Relaxed structures from a DFT study of a vacancy of Ti in TiO2 (P42/mnm)

They can include metastable forms, forms that only their symmetry keeps from distorting, and reference structures, such as a clean host or a free molecule. Many lattices were held, and may come from another functional. Learned potentials proposed many of the starting structures, and made any amorphous part.

A supercell with the defect (96 O and 47 Ti atoms, charge -4), relaxed in r2SCAN:
143
Lattice="0 9.1924 8.8595 9.1924 0 -8.8595 0 9.1924 -8.8595" pbc="T T T"
O 7.79 7.79 -14.747
O 8.304 5.503 -13.294
O 5.503 8.304 -13.294
O 8.28 10.105 -13.265
Ti 6.894 11.492 -13.279
Ti 9.17 4.577 -11.814
O 7.792 7.793 -11.802
Ti 4.577 9.169 -11.814
O 5.986 10.595 -11.804
O 7.789 12.399 -11.803
O 8.297 5.5 -10.331
Ti 6.9 6.9 -10.348
O 5.499 8.297 -10.331
O 3.694 10.077 -10.344
O 8.286 10.098 -10.326
Ti 6.901 11.479 -10.343
O 5.496 12.888 -10.336
O 8.308 14.69 -10.343
O 7.794 3.208 -8.86
Ti 4.593 4.599 -8.859
O 6.001 6.002 -8.86
O 3.207 7.792 -8.859
O 7.793 7.794 -8.859
Ti 4.594 9.193 -8.86
Ti 9.187 9.199 -8.86
O 5.981 10.594 -8.86
O 7.789 12.402 -8.86
Ti 9.189 13.786 -8.859
Ti 6.951 2.245 -7.394
O 5.487 3.705 -7.378
O 3.706 5.487 -7.378
O 8.298 5.5 -7.389
Ti 2.242 6.948 -7.393
Ti 6.9 6.901 -7.371
O 5.499 8.297 -7.389
O 3.694 10.077 -7.376
O 8.287 10.098 -7.393
Ti 2.249 11.441 -7.437
Ti 6.905 11.479 -7.377
O 5.496 12.888 -7.383
O 8.307 14.69 -7.376
Ti 6.944 16.136 -7.436
O 8.219 0.974 -7.236
O 0.973 8.218 -7.238
Ti 0.001 9.192 -6.061
O 5.948 1.424 -5.88
O 3.194 3.194 -5.909
O 7.769 3.245 -5.88
Ti 4.599 4.594 -5.943
Ti 9.172 4.58 -5.905
O 1.423 5.947 -5.88
O 5.999 5.998 -5.909
O 3.244 7.769 -5.88
O 7.792 7.792 -5.917
Ti 4.577 9.169 -5.905
O 1.403 10.595 -5.888
O 5.986 10.594 -5.916
O 3.202 12.394 -5.889
O 7.789 12.398 -5.916
Ti 4.598 13.787 -5.902
O 5.991 15.183 -5.889
O 8.28 10.104 -4.455
Ti 2.314 11.506 -4.467
Ti 6.879 16.071 -4.466
Ti 2.313 2.313 -4.393
O 5.495 3.698 -4.424
O 3.697 5.495 -4.425
O 8.304 5.503 -4.425
Ti 2.301 6.89 -4.419
Ti 6.879 6.878 -4.393
O 0.912 8.28 -4.405
O 5.503 8.303 -4.425
O 3.689 10.08 -4.435
Ti 6.894 11.488 -4.441
O 0.888 12.881 -4.435
O 5.495 12.889 -4.435
O 3.698 14.686 -4.436
O 3.202 3.202 -2.971
Ti 4.595 4.597 -2.958
O 5.99 5.99 -2.971
O 7.79 7.789 -2.971
Ti 0 9.192 -3.032
Ti 4.614 9.213 -2.955
O 5.948 10.615 -2.98
O 3.194 12.386 -2.951
O 7.769 12.436 -2.98
Ti 0.02 13.804 -2.954
O 1.424 15.139 -2.98
O 5.999 15.191 -2.951
O 3.244 16.96 -2.98
O 1.402 5.986 -2.944
O 3.205 7.79 -2.944
O 1.4 10.593 -2.943
Ti 4.6 13.785 -2.916
O 8.22 10.166 -1.623
O 0.974 17.411 -1.622
O 0.885 3.695 -1.484
O 3.694 5.498 -1.477
Ti 2.28 6.911 -1.483
O 0.904 8.289 -1.467
O 5.498 8.307 -1.484
O 3.693 10.087 -1.471
Ti 6.95 11.435 -1.466
Ti 2.292 11.484 -1.489
O 0.894 12.884 -1.471
O 5.487 12.897 -1.481
O 3.706 14.678 -1.483
Ti 2.242 16.139 -1.466
Ti 2.249 2.249 -1.424
Ti 6.944 6.943 -1.423
O 1.45 1.451 0
O 3.208 3.209 0
Ti 0.003 4.599 0
Ti 4.592 4.601 0
O 1.401 5.984 0
O 5.983 5.983 0
O 7.742 7.742 0
O 3.209 7.792 0
Ti 4.597 9.192 0
O 1.399 10.591 0
O 5.985 10.591 0
O 3.191 12.384 0
O 1.399 15.176 0
O 0.885 3.695 1.484
O 3.695 5.498 1.477
Ti 2.285 6.912 1.483
O 0.904 8.289 1.467
O 5.498 8.308 1.484
O 3.693 10.088 1.471
Ti 2.293 11.485 1.488
O 0.894 12.885 1.471
O 1.403 5.986 2.943
O 3.206 7.79 2.944
O 1.4 10.592 2.942
Ti 0.004 9.189 3.032
Ti 4.616 9.216 2.955
Ti 0.021 13.805 2.954
Ti 2.304 6.887 4.419
O 0.913 8.279 4.405
O 3.689 10.08 4.434
O 0.888 12.881 4.435
O 1.403 10.595 5.887
Ti 0.001 9.191 6.061
